Relaxed structures from a DFT study of O at the Σ3 (112)[1-10] symmetric tilt grain boundary in fcc Rh

They can include metastable forms and reference structures, such as a clean host or a free molecule. Learned potentials proposed many of the starting structures, and made any amorphous part.

A periodic cell (ORh128), relaxed in r2SCAN with the first 24 atoms held:
129
Lattice="5.3749 6.5829 0 -5.3749 6.5829 0 0 0 25.2378" pbc="T T T"
Rh 0.672 1.58 0.533
Rh -2.016 8.163 0.533
Rh 0.672 8.163 0.533
Rh 3.359 8.163 0.533
Rh -3.359 6.036 1.347
Rh -0.672 6.036 1.347
Rh 2.016 6.036 1.347
Rh 4.703 6.036 1.347
Rh -2.016 3.812 1.971
Rh 0.672 3.812 1.971
Rh -2.016 10.395 1.971
Rh 0.672 10.395 1.971
Rh -4.703 7.104 23.267
Rh -2.016 7.104 23.267
Rh 0.672 7.104 23.267
Rh 3.359 7.104 23.267
Rh -0.672 2.744 23.891
Rh 2.016 2.744 23.891
Rh -0.672 9.327 23.891
Rh 2.016 9.327 23.891
Rh -2.016 4.871 24.705
Rh 0.672 4.871 24.705
Rh 3.359 4.871 24.705
Rh 0.672 11.454 24.705
Rh -0.671 1.637 2.809
Rh -3.359 8.219 2.811
Rh -0.672 8.22 2.809
Rh 2.016 8.217 2.807
Rh -4.704 6.004 3.632
Rh -2.014 6.004 3.632
Rh 0.673 6.001 3.633
Rh 3.358 6.002 3.633
Rh -0.67 3.813 4.333
Rh 2.015 3.811 4.335
Rh -0.675 10.396 4.333
Rh 2.015 10.394 4.318
Rh 0.671 1.621 5.138
Rh -2.016 8.203 5.138
Rh 0.672 8.202 5.132
Rh 3.358 8.202 5.132
Rh -3.361 6.001 5.931
Rh -0.674 6.004 5.932
Rh 2.014 6.005 5.935
Rh 4.703 6.004 5.932
Rh -2.019 3.797 6.651
Rh 0.668 3.8 6.666
Rh -2.012 10.383 6.666
Rh 0.675 10.38 6.652
Rh -0.68 1.605 7.445
Rh -3.36 8.183 7.449
Rh -0.665 8.188 7.445
Rh 2.014 8.182 7.445
Rh -4.705 5.976 8.245
Rh -2.013 5.975 8.244
Rh 0.667 5.993 8.253
Rh 3.364 5.993 8.253
Rh -0.666 3.792 8.995
Rh 2.014 3.799 8.966
Rh -0.68 10.375 8.994
Rh 2.015 10.359 8.959
Rh 0.659 1.57 9.745
Rh -2.007 8.153 9.745
Rh 0.669 8.181 9.785
Rh 3.358 8.181 9.785
Rh 2.014 6.024 10.548
Rh -3.361 5.95 10.557
Rh -0.676 5.994 10.614
Rh 4.705 5.994 10.614
Rh -2.029 3.782 11.302
Rh 0.626 3.787 11.278
Rh -1.972 10.371 11.279
Rh 0.683 10.366 11.302
Rh -3.361 8.002 11.986
Rh -0.679 1.625 12.068
Rh -0.668 8.209 12.068
Rh 2.014 8.218 12.083
O 2.012 3.342 12.797
Rh -3.362 5.077 13.141
Rh 2.013 5.335 13.067
Rh -0.694 5.089 13.15
Rh -0.656 11.672 13.151
Rh -4.706 7.197 14.02
Rh -2.015 7.197 14.019
Rh 0.64 7.229 14.046
Rh 3.388 7.228 14.045
Rh -0.669 2.852 14.592
Rh -0.679 9.435 14.593
Rh 2.014 9.436 14.589
Rh 2.014 2.792 14.755
Rh -2.017 4.994 15.451
Rh 0.663 5.018 15.45
Rh 3.365 5.017 15.45
Rh 0.671 11.577 15.45
Rh -3.361 7.2 16.31
Rh -0.676 7.209 16.308
Rh 2.014 7.204 16.303
Rh 4.703 7.208 16.308
Rh -2.019 2.809 16.974
Rh 0.663 2.814 16.995
Rh -2.01 9.396 16.995
Rh 0.672 9.392 16.974
Rh -3.36 4.989 17.781
Rh -0.675 4.985 17.785
Rh 2.014 4.99 17.782
Rh -0.672 11.569 17.785
Rh -4.704 7.169 18.605
Rh -2.016 7.169 18.605
Rh 0.671 7.168 18.603
Rh 3.359 7.168 18.604
Rh -0.68 2.784 19.306
Rh 2.014 2.787 19.301
Rh -0.667 9.367 19.305
Rh 2.014 9.363 19.298
Rh -2.016 4.967 20.098
Rh 0.671 4.966 20.103
Rh 3.359 4.966 20.102
Rh 0.672 11.55 20.098
Rh -3.36 7.148 20.923
Rh -0.672 7.148 20.918
Rh 2.015 7.148 20.918
Rh 4.703 7.148 20.918
Rh -2.019 2.75 21.605
Rh 0.671 2.75 21.601
Rh -2.015 9.333 21.601
Rh 0.674 9.333 21.605
Rh -3.359 4.947 22.427
Rh -0.672 4.947 22.429
Rh 2.016 4.947 22.429
Rh -0.672 11.529 22.429

A periodic cell (ORh128), relaxed in r2SCAN with the first 24 atoms held:
129
Lattice="5.3749 6.5829 0 -5.3749 6.5829 0 0 0 25.2378" pbc="T T T"
Rh 0.672 1.58 0.533
Rh -2.016 8.163 0.533
Rh 0.672 8.163 0.533
Rh 3.359 8.163 0.533
Rh -3.359 6.036 1.347
Rh -0.672 6.036 1.347
Rh 2.016 6.036 1.347
Rh 4.703 6.036 1.347
Rh -2.016 3.812 1.971
Rh 0.672 3.812 1.971
Rh -2.016 10.395 1.971
Rh 0.672 10.395 1.971
Rh -4.703 7.104 23.267
Rh -2.016 7.104 23.267
Rh 0.672 7.104 23.267
Rh 3.359 7.104 23.267
Rh -0.672 2.744 23.891
Rh 2.016 2.744 23.891
Rh -0.672 9.327 23.891
Rh 2.016 9.327 23.891
Rh -2.016 4.871 24.705
Rh 0.672 4.871 24.705
Rh 3.359 4.871 24.705
Rh 0.672 11.454 24.705
Rh -0.671 1.653 2.812
Rh -3.359 8.238 2.81
Rh -0.672 8.236 2.812
Rh 2.015 8.235 2.812
Rh -4.695 6.035 3.626
Rh -2.025 6.034 3.625
Rh 0.666 6.036 3.636
Rh 3.364 6.036 3.636
Rh -0.677 3.851 4.323
Rh 2.014 3.851 4.323
Rh -0.669 10.434 4.323
Rh 2.014 10.424 4.323
Rh 0.674 1.664 5.136
Rh -2.019 8.247 5.135
Rh 0.671 8.248 5.144
Rh 3.358 8.248 5.144
Rh -3.361 6.038 5.924
Rh -0.688 6.064 5.923
Rh 2.013 6.07 5.934
Rh 4.717 6.064 5.924
Rh 0.678 3.864 6.639
Rh -2.022 10.448 6.64
Rh -2.01 3.862 6.655
Rh 0.666 10.444 6.655
Rh -0.65 1.696 7.457
Rh -3.361 8.232 7.45
Rh -0.696 8.279 7.456
Rh 2.015 8.274 7.471
Rh 0.524 6.14 8.204
Rh 3.505 6.142 8.206
Rh -4.675 6.065 8.273
Rh -2.045 6.064 8.274
Rh 2.013 3.686 8.983
Rh -0.684 3.881 8.972
Rh -0.664 10.464 8.972
Rh 2.013 10.46 8.966
O 2.014 5.605 9.328
Rh 0.65 1.642 9.821
Rh -1.998 8.225 9.82
Rh 0.675 8.277 9.835
Rh 3.352 8.277 9.836
Rh -3.362 6.097 10.669
Rh -0.668 6.108 10.695
Rh 4.695 6.11 10.696
Rh -1.998 3.906 11.246
Rh 2.014 6.264 11.161
Rh 0.648 10.488 11.247
Rh 0.68 3.867 11.288
Rh -2.028 10.45 11.289
Rh -0.672 1.765 12.114
Rh -3.362 8.315 12.109
Rh -0.677 8.347 12.114
Rh 2.012 8.54 12.221
Rh -3.363 4.957 13.177
Rh -0.68 4.954 13.191
Rh -0.67 11.538 13.19
Rh 2.012 4.867 13.282
Rh 0.679 7.075 13.942
Rh 3.347 7.075 13.941
Rh -4.705 7.092 13.961
Rh -2.017 7.091 13.961
Rh -0.678 2.721 14.623
Rh -0.671 9.304 14.622
Rh 2.013 2.693 14.659
Rh 2.014 9.316 14.674
Rh -2.019 4.902 15.464
Rh 0.66 4.889 15.485
Rh 3.366 4.889 15.485
Rh 0.67 11.486 15.463
Rh -3.361 7.095 16.278
Rh -0.67 7.104 16.264
Rh 2.014 7.107 16.268
Rh 4.698 7.104 16.263
Rh -2.014 2.712 16.985
Rh 0.667 2.705 16.986
Rh -2.014 9.288 16.987
Rh 0.667 9.295 16.985
Rh -3.361 4.903 17.792
Rh -0.677 4.907 17.794
Rh 2.014 4.905 17.792
Rh -0.67 11.49 17.794
Rh -4.706 7.099 18.58
Rh -2.015 7.099 18.581
Rh 0.671 7.101 18.58
Rh 3.358 7.101 18.58
Rh -0.673 2.723 19.307
Rh 2.014 2.721 19.305
Rh -0.674 9.306 19.307
Rh 2.014 9.306 19.304
Rh -2.018 4.918 20.106
Rh 0.67 4.919 20.102
Rh 3.359 4.919 20.102
Rh 0.672 11.501 20.106
Rh -3.36 7.109 20.908
Rh -0.672 7.109 20.908
Rh 2.015 7.109 20.908
Rh 4.702 7.109 20.907
Rh -2.016 2.715 21.605
Rh 0.671 2.716 21.605
Rh -2.016 9.299 21.605
Rh 0.672 9.298 21.605
Rh -3.36 4.93 22.431
Rh -0.672 4.929 22.43
Rh 2.015 4.929 22.428
Rh -0.673 11.513 22.43

A periodic cell (ORh128), relaxed in r2SCAN with the first 24 atoms held:
129
Lattice="5.3749 6.5829 0 -5.3749 6.5829 0 0 0 25.2378" pbc="T T T"
Rh 0.672 1.58 0.533
Rh -2.016 8.163 0.533
Rh 0.672 8.163 0.533
Rh 3.359 8.163 0.533
Rh -3.359 6.036 1.347
Rh -0.672 6.036 1.347
Rh 2.016 6.036 1.347
Rh 4.703 6.036 1.347
Rh -2.016 3.812 1.971
Rh 0.672 3.812 1.971
Rh -2.016 10.395 1.971
Rh 0.672 10.395 1.971
Rh -4.703 7.104 23.267
Rh -2.016 7.104 23.267
Rh 0.672 7.104 23.267
Rh 3.359 7.104 23.267
Rh -0.672 2.744 23.891
Rh 2.016 2.744 23.891
Rh -0.672 9.327 23.891
Rh 2.016 9.327 23.891
Rh -2.016 4.871 24.705
Rh 0.672 4.871 24.705
Rh 3.359 4.871 24.705
Rh 0.672 11.454 24.705
Rh -0.672 1.644 2.809
Rh -3.359 8.226 2.809
Rh -0.671 8.226 2.806
Rh 2.016 8.226 2.807
Rh -4.703 6.017 3.636
Rh -2.015 6.017 3.635
Rh 0.672 6.016 3.634
Rh 3.359 6.017 3.635
Rh -0.674 3.829 4.325
Rh 2.015 3.829 4.325
Rh -0.672 10.411 4.325
Rh 2.013 10.412 4.325
Rh 0.672 1.641 5.136
Rh -2.014 8.224 5.134
Rh 0.672 8.223 5.127
Rh 3.358 8.224 5.134
Rh -3.36 6.031 5.936
Rh -0.672 6.032 5.936
Rh 2.014 6.032 5.936
Rh 4.702 6.031 5.936
Rh -2.017 3.829 6.649
Rh 0.672 3.828 6.645
Rh -2.014 10.412 6.649
Rh 0.672 10.409 6.65
Rh -0.678 1.635 7.445
Rh -3.355 8.218 7.445
Rh -0.668 8.217 7.447
Rh 2.01 8.217 7.446
Rh -4.703 6.024 8.256
Rh -2.013 6.028 8.257
Rh 0.672 6.032 8.26
Rh 3.357 6.028 8.257
Rh -0.675 3.844 8.946
Rh 2.016 3.844 8.946
Rh -0.673 10.424 8.957
Rh 2.013 10.423 8.958
Rh 0.67 1.63 9.738
Rh -2.011 8.215 9.767
Rh 0.67 8.218 9.78
Rh 3.351 8.215 9.767
Rh -3.356 6.031 10.619
Rh 4.697 6.03 10.618
Rh -0.674 6.051 10.628
Rh 2.015 6.051 10.628
Rh 0.671 3.865 11.212
Rh -2.011 3.821 11.252
Rh -2.022 10.405 11.253
Rh 0.67 10.407 11.256
Rh -0.725 1.652 11.999
Rh -3.307 8.235 11.999
Rh -0.668 8.275 12.072
Rh 2.008 8.275 12.072
Rh -0.679 5.029 13.14
Rh 2.016 5.029 13.139
Rh -3.347 4.947 13.154
Rh -0.69 11.533 13.153
O 0.668 2.303 13.445
Rh -4.705 6.969 13.948
Rh -1.997 7.13 13.976
Rh 0.67 7.139 13.968
Rh 3.337 7.131 13.976
Rh -0.656 9.339 14.623
Rh 1.995 9.338 14.624
Rh -0.798 2.844 14.695
Rh 2.136 2.844 14.693
Rh -2.033 4.971 15.466
Rh 0.669 4.977 15.452
Rh 3.372 4.971 15.465
Rh 0.669 11.499 15.464
Rh -3.366 7.154 16.276
Rh -0.677 7.153 16.281
Rh 2.017 7.153 16.281
Rh 4.707 7.153 16.277
Rh -2.023 2.762 16.995
Rh 0.67 2.765 17.007
Rh -2.013 9.345 16.994
Rh 0.67 9.316 17.002
Rh -3.366 4.941 17.788
Rh -0.673 4.948 17.788
Rh 2.014 4.948 17.787
Rh -0.668 11.524 17.787
Rh -4.703 7.135 18.584
Rh -2.016 7.138 18.588
Rh 0.671 7.131 18.592
Rh 3.359 7.137 18.588
Rh -0.677 2.755 19.303
Rh 2.018 2.755 19.303
Rh -0.667 9.336 19.317
Rh 2.007 9.336 19.317
Rh -2.018 4.944 20.1
Rh 0.671 4.945 20.101
Rh 3.36 4.944 20.1
Rh 0.671 11.527 20.102
Rh -3.36 7.13 20.91
Rh -0.673 7.129 20.913
Rh 2.017 7.13 20.913
Rh 4.703 7.13 20.911
Rh -2.014 2.733 21.606
Rh 0.671 2.733 21.603
Rh -2.018 9.316 21.606
Rh 0.671 9.316 21.616
Rh -3.358 4.94 22.429
Rh -0.671 4.938 22.429
Rh 2.015 4.938 22.429
Rh -0.673 11.522 22.429

A periodic cell (ORh128), relaxed in r2SCAN with the first 24 atoms held:
129
Lattice="5.3749 6.5829 0 -5.3749 6.5829 0 0 0 25.2378" pbc="T T T"
Rh 0.672 1.58 0.533
Rh -2.016 8.163 0.533
Rh 0.672 8.163 0.533
Rh 3.359 8.163 0.533
Rh -3.359 6.036 1.347
Rh -0.672 6.036 1.347
Rh 2.016 6.036 1.347
Rh 4.703 6.036 1.347
Rh -2.016 3.812 1.971
Rh 0.672 3.812 1.971
Rh -2.016 10.395 1.971
Rh 0.672 10.395 1.971
Rh -4.703 7.104 23.267
Rh -2.016 7.104 23.267
Rh 0.672 7.104 23.267
Rh 3.359 7.104 23.267
Rh -0.672 2.744 23.891
Rh 2.016 2.744 23.891
Rh -0.672 9.327 23.891
Rh 2.016 9.327 23.891
Rh -2.016 4.871 24.705
Rh 0.672 4.871 24.705
Rh 3.359 4.871 24.705
Rh 0.672 11.454 24.705
Rh -0.672 1.651 2.81
Rh -3.359 8.234 2.81
Rh -0.671 8.232 2.81
Rh 2.015 8.232 2.81
Rh -4.703 6.031 3.63
Rh -2.015 6.03 3.637
Rh 0.672 6.03 3.64
Rh 3.358 6.031 3.638
Rh -0.673 3.843 4.325
Rh 2.015 3.844 4.326
Rh -0.673 10.427 4.324
Rh 2.015 10.427 4.324
Rh 0.671 1.659 5.139
Rh -2.017 8.241 5.139
Rh 0.671 8.242 5.138
Rh 3.359 8.241 5.14
Rh -3.365 6.053 5.933
Rh -0.676 6.056 5.943
Rh 2.017 6.056 5.943
Rh 4.706 6.053 5.933
Rh -2.017 3.855 6.647
Rh 0.672 3.851 6.647
Rh -2.014 10.438 6.647
Rh 0.672 10.437 6.644
Rh -0.672 1.662 7.454
Rh -3.361 8.244 7.453
Rh -0.673 8.254 7.456
Rh 2.013 8.254 7.457
Rh 0.671 6.069 8.236
Rh -4.704 6.059 8.26
Rh -2.009 6.07 8.274
Rh 3.351 6.07 8.274
Rh -0.675 3.873 8.948
Rh 2.015 3.874 8.948
Rh -0.673 10.464 8.95
Rh 2.013 10.463 8.95
Rh 0.67 1.644 9.778
Rh -2.029 8.264 9.778
Rh 0.67 8.285 9.792
Rh 3.369 8.264 9.778
Rh -3.358 6.086 10.639
Rh -0.703 6.092 10.579
Rh 2.042 6.093 10.58
Rh 4.699 6.087 10.638
Rh 0.67 3.781 11.221
Rh -2.029 3.859 11.235
Rh -2.007 10.442 11.236
Rh 0.67 10.471 11.242
Rh -0.673 1.723 12.087
Rh -3.362 8.305 12.087
Rh -0.709 8.4 12.099
Rh 2.048 8.398 12.098
O 0.669 6.129 12.212
Rh -0.711 4.888 13.206
Rh 2.05 4.889 13.208
Rh -3.362 4.959 13.164
Rh -0.674 11.541 13.164
Rh -4.704 7.099 13.955
Rh -2.021 7.099 13.961
Rh 3.364 7.099 13.961
Rh 0.671 7.165 14
Rh -0.673 2.721 14.624
Rh 2.014 2.72 14.626
Rh -0.68 9.333 14.623
Rh 2.02 9.334 14.623
Rh -2.023 4.906 15.464
Rh 0.67 4.892 15.506
Rh 3.364 4.906 15.464
Rh 0.67 11.502 15.454
Rh -3.361 7.114 16.273
Rh -0.673 7.12 16.271
Rh 2.014 7.121 16.27
Rh 4.702 7.114 16.273
Rh -2.016 2.723 16.981
Rh 0.672 2.714 16.984
Rh -2.016 9.305 16.982
Rh 0.671 9.311 16.978
Rh -3.362 4.915 17.786
Rh -0.677 4.917 17.79
Rh 2.019 4.918 17.791
Rh -0.671 11.497 17.786
Rh -4.704 7.107 18.58
Rh -2.015 7.112 18.579
Rh 0.672 7.111 18.58
Rh 3.358 7.112 18.58
Rh -0.672 2.73 19.302
Rh 2.014 2.73 19.302
Rh -0.672 9.315 19.301
Rh 2.014 9.316 19.301
Rh -2.018 4.926 20.101
Rh 0.671 4.926 20.1
Rh 3.361 4.925 20.101
Rh 0.671 11.508 20.106
Rh -3.361 7.114 20.909
Rh -0.672 7.115 20.907
Rh 2.016 7.114 20.907
Rh 4.704 7.114 20.909
Rh -2.016 2.719 21.602
Rh 0.672 2.721 21.603
Rh -2.015 9.302 21.603
Rh 0.672 9.301 21.602
Rh -3.359 4.931 22.43
Rh -0.672 4.932 22.427
Rh 2.015 4.933 22.427
Rh -0.673 11.515 22.431

A periodic cell (ORh128), relaxed in r2SCAN with the first 24 atoms held:
129
Lattice="5.3749 6.5829 0 -5.3749 6.5829 0 0 0 25.2378" pbc="T T T"
Rh 0.672 1.58 0.533
Rh -2.016 8.163 0.533
Rh 0.672 8.163 0.533
Rh 3.359 8.163 0.533
Rh -3.359 6.036 1.347
Rh -0.672 6.036 1.347
Rh 2.016 6.036 1.347
Rh 4.703 6.036 1.347
Rh -2.016 3.812 1.971
Rh 0.672 3.812 1.971
Rh -2.016 10.395 1.971
Rh 0.672 10.395 1.971
Rh -4.703 7.104 23.267
Rh -2.016 7.104 23.267
Rh 0.672 7.104 23.267
Rh 3.359 7.104 23.267
Rh -0.672 2.744 23.891
Rh 2.016 2.744 23.891
Rh -0.672 9.327 23.891
Rh 2.016 9.327 23.891
Rh -2.016 4.871 24.705
Rh 0.672 4.871 24.705
Rh 3.359 4.871 24.705
Rh 0.672 11.454 24.705
Rh -0.672 1.654 2.81
Rh -3.359 8.236 2.81
Rh -0.671 8.236 2.807
Rh 2.015 8.236 2.807
Rh -4.703 6.036 3.638
Rh -2.015 6.036 3.637
Rh 0.671 6.036 3.63
Rh 3.359 6.035 3.636
Rh -0.673 3.85 4.324
Rh 2.015 3.851 4.324
Rh -0.673 10.432 4.322
Rh 2.015 10.432 4.322
Rh 0.671 1.668 5.133
Rh -2.013 8.249 5.137
Rh 0.671 8.249 5.138
Rh 3.356 8.249 5.136
Rh -3.356 6.066 5.937
Rh -0.669 6.063 5.935
Rh 2.009 6.062 5.934
Rh 4.697 6.065 5.937
Rh -2.017 3.867 6.643
Rh 0.672 3.869 6.642
Rh -2.014 10.45 6.643
Rh 0.672 10.445 6.641
Rh -0.677 1.685 7.444
Rh -3.356 8.267 7.445
Rh -0.671 8.263 7.455
Rh 2.013 8.262 7.455
Rh -4.703 6.081 8.225
Rh -2.021 6.084 8.271
Rh 0.671 6.081 8.263
Rh 3.364 6.083 8.272
Rh -0.677 3.9 8.943
Rh 2.018 3.899 8.943
Rh -0.67 10.478 8.955
Rh 2.011 10.479 8.955
Rh 0.67 1.746 9.722
Rh -1.993 8.28 9.769
Rh 0.67 8.255 9.786
Rh 3.335 8.28 9.768
Rh -3.347 6.084 10.573
Rh -0.681 6.107 10.645
Rh 2.022 6.107 10.646
Rh 4.686 6.084 10.572
Rh -2.005 3.865 11.243
Rh 0.671 3.922 11.223
Rh -2.029 10.448 11.243
Rh 0.67 10.431 11.258
Rh -0.711 1.829 12.085
O -4.704 6.826 12.052
Rh -0.68 8.327 12.091
Rh 2.018 8.327 12.09
Rh -3.325 8.411 12.086
Rh -3.342 4.865 13.2
Rh -0.675 4.952 13.169
Rh 2.013 4.951 13.169
Rh -0.694 11.448 13.2
Rh 0.671 7.086 13.942
Rh -2.014 7.084 13.959
Rh 3.355 7.083 13.959
Rh -4.704 7.059 14.054
Rh -0.677 2.734 14.634
Rh 2.018 2.735 14.635
Rh -0.674 9.287 14.63
Rh 2.014 9.287 14.63
Rh -2.012 4.891 15.465
Rh 0.669 4.906 15.454
Rh 3.351 4.891 15.466
Rh 0.67 11.452 15.496
Rh -3.356 7.1 16.276
Rh -0.672 7.104 16.268
Rh 2.013 7.104 16.269
Rh 4.697 7.1 16.276
Rh -2.014 2.708 16.984
Rh 0.671 2.717 16.976
Rh -2.019 9.291 16.984
Rh 0.671 9.287 16.986
Rh -3.356 4.904 17.794
Rh -0.671 4.904 17.789
Rh 2.012 4.904 17.789
Rh -0.677 11.487 17.793
Rh -4.703 7.101 18.579
Rh -2.011 7.102 18.585
Rh 0.671 7.096 18.579
Rh 3.354 7.101 18.584
Rh -0.672 2.722 19.302
Rh 2.014 2.723 19.301
Rh -0.673 9.304 19.304
Rh 2.015 9.304 19.304
Rh -2.014 4.918 20.102
Rh 0.671 4.917 20.105
Rh 3.357 4.919 20.102
Rh 0.671 11.502 20.101
Rh -3.359 7.11 20.905
Rh -0.67 7.109 20.912
Rh 2.013 7.109 20.912
Rh 4.702 7.11 20.905
Rh -2.015 2.714 21.604
Rh 0.672 2.714 21.603
Rh -2.016 9.297 21.604
Rh 0.672 9.3 21.604
Rh -3.359 4.931 22.428
Rh -0.673 4.929 22.43
Rh 2.015 4.928 22.43
Rh -0.673 11.513 22.428

A periodic cell (ORh128), relaxed in r2SCAN with the first 24 atoms held:
129
Lattice="5.3749 6.5829 0 -5.3749 6.5829 0 0 0 25.2378" pbc="T T T"
Rh 0.672 1.58 0.533
Rh -2.016 8.163 0.533
Rh 0.672 8.163 0.533
Rh 3.359 8.163 0.533
Rh -3.359 6.036 1.347
Rh -0.672 6.036 1.347
Rh 2.016 6.036 1.347
Rh 4.703 6.036 1.347
Rh -2.016 3.812 1.971
Rh 0.672 3.812 1.971
Rh -2.016 10.395 1.971
Rh 0.672 10.395 1.971
Rh -4.703 7.104 23.267
Rh -2.016 7.104 23.267
Rh 0.672 7.104 23.267
Rh 3.359 7.104 23.267
Rh -0.672 2.744 23.891
Rh 2.016 2.744 23.891
Rh -0.672 9.327 23.891
Rh 2.016 9.327 23.891
Rh -2.016 4.871 24.705
Rh 0.672 4.871 24.705
Rh 3.359 4.871 24.705
Rh 0.672 11.454 24.705
Rh -0.67 1.648 2.805
Rh -3.36 8.232 2.808
Rh -0.674 8.232 2.805
Rh 2.015 8.23 2.795
Rh -4.703 6.028 3.633
Rh -2.016 6.029 3.634
Rh 0.672 6.025 3.632
Rh 3.359 6.025 3.632
Rh -0.675 3.841 4.319
Rh 2.014 3.841 4.323
Rh -0.671 10.423 4.319
Rh 2.015 10.424 4.314
Rh 0.665 1.657 5.128
Rh -2.011 8.24 5.128
Rh 0.68 8.238 5.12
Rh 3.35 8.237 5.12
Rh 2.014 6.04 5.931
Rh -3.361 6.054 5.931
Rh -0.668 6.053 5.929
Rh 4.697 6.053 5.929
Rh -2.021 3.845 6.631
Rh 0.67 3.848 6.643
Rh -2.013 10.43 6.643
Rh 0.678 10.428 6.631
Rh -0.688 1.661 7.433
Rh -3.361 8.248 7.432
Rh -0.658 8.244 7.433
Rh 2.015 8.219 7.437
Rh -4.695 6.055 8.238
Rh -2.023 6.057 8.239
Rh 0.663 6.059 8.261
Rh 3.367 6.059 8.26
Rh -0.695 3.881 8.932
Rh 2.015 3.888 8.942
Rh 2.014 10.421 8.934
Rh -0.651 10.463 8.932
Rh 0.542 1.723 9.714
Rh -1.888 8.307 9.715
Rh 0.693 8.231 9.788
Rh 3.336 8.231 9.787
Rh -3.361 5.834 10.585
Rh -0.681 6.086 10.645
Rh 2.014 6.083 10.638
Rh 4.708 6.086 10.646
O -3.36 7.735 10.879
Rh 0.638 3.906 11.202
Rh -1.984 10.489 11.203
Rh -2.005 3.814 11.273
Rh 0.659 10.396 11.273
Rh -0.663 1.728 12.107
Rh -0.683 8.311 12.107
Rh 2.014 8.279 12.092
Rh -3.362 8.784 12.529
Rh 2.014 4.927 13.179
Rh -3.361 4.976 13.171
Rh -0.683 4.987 13.169
Rh -0.665 11.57 13.17
Rh -4.708 7.109 13.997
Rh -2.013 7.11 13.997
Rh 0.672 7.103 13.964
Rh 3.358 7.103 13.963
Rh -0.678 2.756 14.625
Rh -0.67 9.339 14.625
Rh 2.014 9.327 14.612
Rh 2.015 2.788 14.87
Rh -2.024 4.921 15.461
Rh 0.654 4.938 15.472
Rh 3.373 4.937 15.473
Rh 0.678 11.504 15.461
Rh -3.36 7.13 16.308
Rh -0.671 7.133 16.28
Rh 2.014 7.135 16.267
Rh 4.701 7.133 16.28
Rh -2.022 2.738 16.983
Rh 0.643 2.737 17.039
Rh -1.989 9.319 17.04
Rh 0.676 9.32 16.982
Rh -3.36 4.928 17.793
Rh -0.679 4.93 17.797
Rh 2.015 4.932 17.793
Rh -0.667 11.513 17.797
Rh -4.707 7.12 18.6
Rh -2.012 7.12 18.6
Rh 0.673 7.12 18.581
Rh 3.358 7.12 18.581
Rh -0.686 2.742 19.322
Rh 2.014 2.745 19.323
Rh -0.66 9.325 19.322
Rh 2.014 9.32 19.31
Rh -2.018 4.933 20.108
Rh 0.671 4.935 20.106
Rh 3.359 4.935 20.106
Rh 0.674 11.516 20.108
Rh -3.359 7.122 20.917
Rh -0.669 7.122 20.914
Rh 2.015 7.12 20.913
Rh 4.7 7.121 20.914
Rh -2.02 2.725 21.613
Rh 0.669 2.727 21.609
Rh -2.013 9.31 21.609
Rh 0.676 9.308 21.613
Rh -3.359 4.936 22.433
Rh -0.671 4.935 22.431
Rh 2.016 4.936 22.431
Rh -0.672 11.518 22.432
